Relaxed structures: Ag3Sn with Ni on 4 of 18 Ag sites and Sb on 1 of 6 Sn sites

The cell and atoms relaxed within their starting symmetry. The learned potential PET-MAD chose the sites of any additives.

The crystal (Ag14Ni4SbSn5), relaxed in r2SCAN:
24
Lattice="5.9977 0.1126 -0.1944 2.8575 7.3075 -0.129 0.2812 1.6048 9.6182" pbc="T T T"
Ag 6.646 5.704 -0.184
Ag 3.636 5.646 -0.084
Sn 5.213 3.275 0.628
Ag 2.213 3.197 0.713
Ag 3.767 0.817 1.444
Ag 0.81 0.761 1.542
Ag 5.224 5.747 2.451
Sn 2.229 5.701 2.658
Ag 6.818 3.301 3.038
Ag 3.767 3.243 3.136
Ag 5.362 1.049 3.927
Sn 2.374 0.93 4.33
Ni 6.762 6.138 4.669
Ni 3.818 6.084 4.766
Sn 5.352 4.073 5.426
Ag 2.355 3.967 5.535
Ni 3.994 1.973 6.173
Ni 0.839 1.913 6.276
Sb 8.327 7.189 6.452
Ag 5.341 7.069 6.873
Ag 6.925 4.855 7.738
Ag 3.905 4.798 7.836
Sn 2.48 2.282 8.37
Ag 5.486 2.367 8.464
